Relaxed surfaces of Pd5Cd (C2/m)

Miller indices refer to the conventional cell with roughly a = 4.9 Å, b = 8.4 Å, c = 4.9 Å, beta = 109.8°. A slab's termination, or an adsorbate's site, needn't be the most stable one. Unless it was free, the lattice is the bulk crystal's, which may come from another functional.

A (001) slab (2 Cd and 10 Pd atoms), relaxed in RPBE with the first 6 atoms held:
12
Lattice="4.951 0 0 -2.4755 4.2876 0 0 0 21.3692" pbc="T T F"
Pd 4.94 0 5.956
Pd 2.484 1.441 5.958
Pd 0.008 2.847 5.958
Cd 1.647 0 8.27
Pd 4.122 1.423 8.27
Pd 1.647 2.865 8.27
Pd 3.305 0 10.592
Pd 0.797 1.44 10.587
Pd 3.272 2.848 10.587
Pd 2.439 1.422 12.874
Pd -0.036 2.866 12.874
Cd 4.924 0 13.045

A (001) slab with H added as an adsorbate (6 Cd, 1 H and 30 Pd atoms), relaxed in RPBE with the first 18 atoms held:
37
Lattice="0 8.5751 0 -7.4265 4.2876 0 0 0 21.3692" pbc="T T F"
Cd -2.49 4.288 5.827
Cd -4.965 8.575 5.827
Cd -0.014 8.575 5.827
Pd -0.023 2.866 5.977
Pd -4.974 5.709 5.977
Pd -0.023 5.709 5.977
Pd -2.499 7.153 5.977
Pd -2.499 9.997 5.977
Pd -4.974 11.441 5.977
Pd -1.658 2.831 8.27
Pd -4.133 4.288 8.27
Pd -6.609 5.744 8.27
Pd -1.658 5.744 8.27
Pd -4.133 7.119 8.27
Pd -6.609 8.575 8.27
Pd -1.658 8.575 8.27
Pd -4.133 10.032 8.27
Pd -6.609 11.406 8.27
Pd -0.813 1.435 10.6
Pd -3.288 2.862 10.584
Cd -5.767 4.29 10.618
Cd -0.817 4.292 10.603
Pd -3.287 5.724 10.584
Pd -5.766 7.149 10.6
Pd -0.817 7.148 10.585
Cd -3.292 8.58 10.609
Pd -5.765 10.009 10.585
Pd -2.459 1.46 12.897
Pd -4.915 2.838 12.898
Pd -2.48 4.299 12.898
Pd -4.908 5.753 12.939
Pd -2.447 7.139 12.898
Pd -4.954 8.596 12.897
Pd -0.018 8.577 12.936
Pd -7.4 10.033 12.896
Pd -7.419 7.172 12.952
H -6.575 5.707 13.617

A (001) slab with H added as an adsorbate (6 Cd, 1 H and 30 Pd atoms), relaxed in RPBE with the first 18 atoms held:
37
Lattice="0 8.5751 0 -7.4265 4.2876 0 0 0 21.3692" pbc="T T F"
Cd -2.49 4.288 5.827
Cd -4.965 8.575 5.827
Cd -0.014 8.575 5.827
Pd -0.023 2.866 5.977
Pd -4.974 5.709 5.977
Pd -0.023 5.709 5.977
Pd -2.499 7.153 5.977
Pd -2.499 9.997 5.977
Pd -4.974 11.441 5.977
Pd -1.658 2.831 8.27
Pd -4.133 4.288 8.27
Pd -6.609 5.744 8.27
Pd -1.658 5.744 8.27
Pd -4.133 7.119 8.27
Pd -6.609 8.575 8.27
Pd -1.658 8.575 8.27
Pd -4.133 10.032 8.27
Pd -6.609 11.406 8.27
Pd -0.812 1.43 10.6
Pd -3.288 2.858 10.587
Cd -5.766 4.291 10.608
Cd -0.817 4.288 10.608
Pd -3.288 5.718 10.578
Pd -5.763 7.148 10.587
Pd -0.809 7.144 10.587
Cd -3.289 8.574 10.608
Pd -5.763 10.007 10.585
Pd -2.477 1.452 12.946
Pd -4.926 2.845 12.899
Pd -2.486 4.297 12.888
Pd -4.911 5.742 12.887
Pd -2.448 7.121 12.887
Pd -7.383 7.161 12.947
Pd -4.951 8.581 12.899
Pd -7.396 10.022 12.899
Pd -7.417 12.845 12.944
H -0.806 1.436 13.607

A (001) slab with H added as an adsorbate (6 Cd, 1 H and 30 Pd atoms), relaxed in RPBE with the first 18 atoms held:
37
Lattice="0 8.5751 0 -7.4265 4.2876 0 0 0 21.3692" pbc="T T F"
Cd -2.49 4.288 5.827
Cd -4.965 8.575 5.827
Cd -0.014 8.575 5.827
Pd -0.023 2.866 5.977
Pd -4.974 5.709 5.977
Pd -0.023 5.709 5.977
Pd -2.499 7.153 5.977
Pd -2.499 9.997 5.977
Pd -4.974 11.441 5.977
Pd -1.658 2.831 8.27
Pd -4.133 4.288 8.27
Pd -6.609 5.744 8.27
Pd -1.658 5.744 8.27
Pd -4.133 7.119 8.27
Pd -6.609 8.575 8.27
Pd -1.658 8.575 8.27
Pd -4.133 10.032 8.27
Pd -6.609 11.406 8.27
Pd -0.816 1.43 10.587
Pd -3.286 2.856 10.587
Cd -5.767 4.288 10.624
Cd -0.815 4.288 10.6
Pd -3.286 5.719 10.587
Pd -5.761 7.147 10.588
Pd -0.816 7.145 10.587
Cd -3.291 8.575 10.613
Pd -5.761 10.003 10.588
Pd -2.44 1.449 12.902
Pd -2.463 4.288 12.889
Pd -7.401 7.139 12.887
Pd -2.44 7.126 12.902
Pd -4.956 8.575 12.902
Pd -7.401 10.011 12.887
Pd -4.909 5.75 12.953
Pd -0.015 8.575 12.955
Pd -4.909 11.4 12.953
H -5.75 4.288 13.598

A (001) slab with S added as an adsorbate (6 Cd, 30 Pd and 1 S atoms), relaxed in RPBE with the first 18 atoms held:
37
Lattice="0 8.5751 0 -7.4265 4.2876 0 0 0 21.3692" pbc="T T F"
Cd -2.49 4.288 5.827
Cd -4.965 8.575 5.827
Cd -0.014 8.575 5.827
Pd -0.023 2.866 5.977
Pd -4.974 5.709 5.977
Pd -0.023 5.709 5.977
Pd -2.499 7.153 5.977
Pd -2.499 9.997 5.977
Pd -4.974 11.441 5.977
Pd -1.658 2.831 8.27
Pd -4.133 4.288 8.27
Pd -6.609 5.744 8.27
Pd -1.658 5.744 8.27
Pd -4.133 7.119 8.27
Pd -6.609 8.575 8.27
Pd -1.658 8.575 8.27
Pd -4.133 10.032 8.27
Pd -6.609 11.406 8.27
Pd -0.818 1.432 10.597
Pd -3.294 2.862 10.596
Cd -5.773 4.288 10.596
Cd -0.822 4.287 10.623
Pd -3.294 5.713 10.596
Pd -5.775 7.145 10.598
Pd -0.818 7.143 10.597
Cd -3.3 8.575 10.592
Pd -5.775 10.005 10.598
Pd -4.932 2.848 12.896
Pd -4.932 5.728 12.896
Pd -2.471 7.154 12.9
Pd -4.939 8.575 12.896
Pd -0.008 8.575 12.892
Pd -2.471 9.996 12.9
Pd -2.56 4.288 12.981
Pd -7.368 7.056 12.986
Pd -7.369 10.094 12.985
S -0.813 4.287 14.39

A (001) slab with S added as an adsorbate (6 Cd, 30 Pd and 1 S atoms), relaxed in RPBE with the first 18 atoms held:
37
Lattice="0 8.5751 0 -7.4265 4.2876 0 0 0 21.3692" pbc="T T F"
Cd -2.49 4.288 5.827
Cd -4.965 8.575 5.827
Cd -0.014 8.575 5.827
Pd -0.023 2.866 5.977
Pd -4.974 5.709 5.977
Pd -0.023 5.709 5.977
Pd -2.499 7.153 5.977
Pd -2.499 9.997 5.977
Pd -4.974 11.441 5.977
Pd -1.658 2.831 8.27
Pd -4.133 4.288 8.27
Pd -6.609 5.744 8.27
Pd -1.658 5.744 8.27
Pd -4.133 7.119 8.27
Pd -6.609 8.575 8.27
Pd -1.658 8.575 8.27
Pd -4.133 10.032 8.27
Pd -6.609 11.406 8.27
Pd -0.811 1.437 10.61
Pd -3.294 2.858 10.587
Cd -5.77 4.292 10.616
Cd -0.816 4.287 10.59
Pd -3.296 5.716 10.597
Pd -5.769 7.149 10.611
Pd -0.811 7.151 10.595
Cd -3.293 8.577 10.601
Pd -5.765 10.01 10.588
Pd -2.483 1.442 12.909
Pd -2.453 4.274 12.889
Pd -2.442 7.112 12.881
Pd -4.94 8.596 12.908
Pd -7.402 9.991 12.89
Pd -4.917 11.406 12.904
Pd -4.832 5.731 12.976
Pd -0.052 8.5 12.959
Pd -0.009 2.901 13.064
S -6.541 5.627 14.425
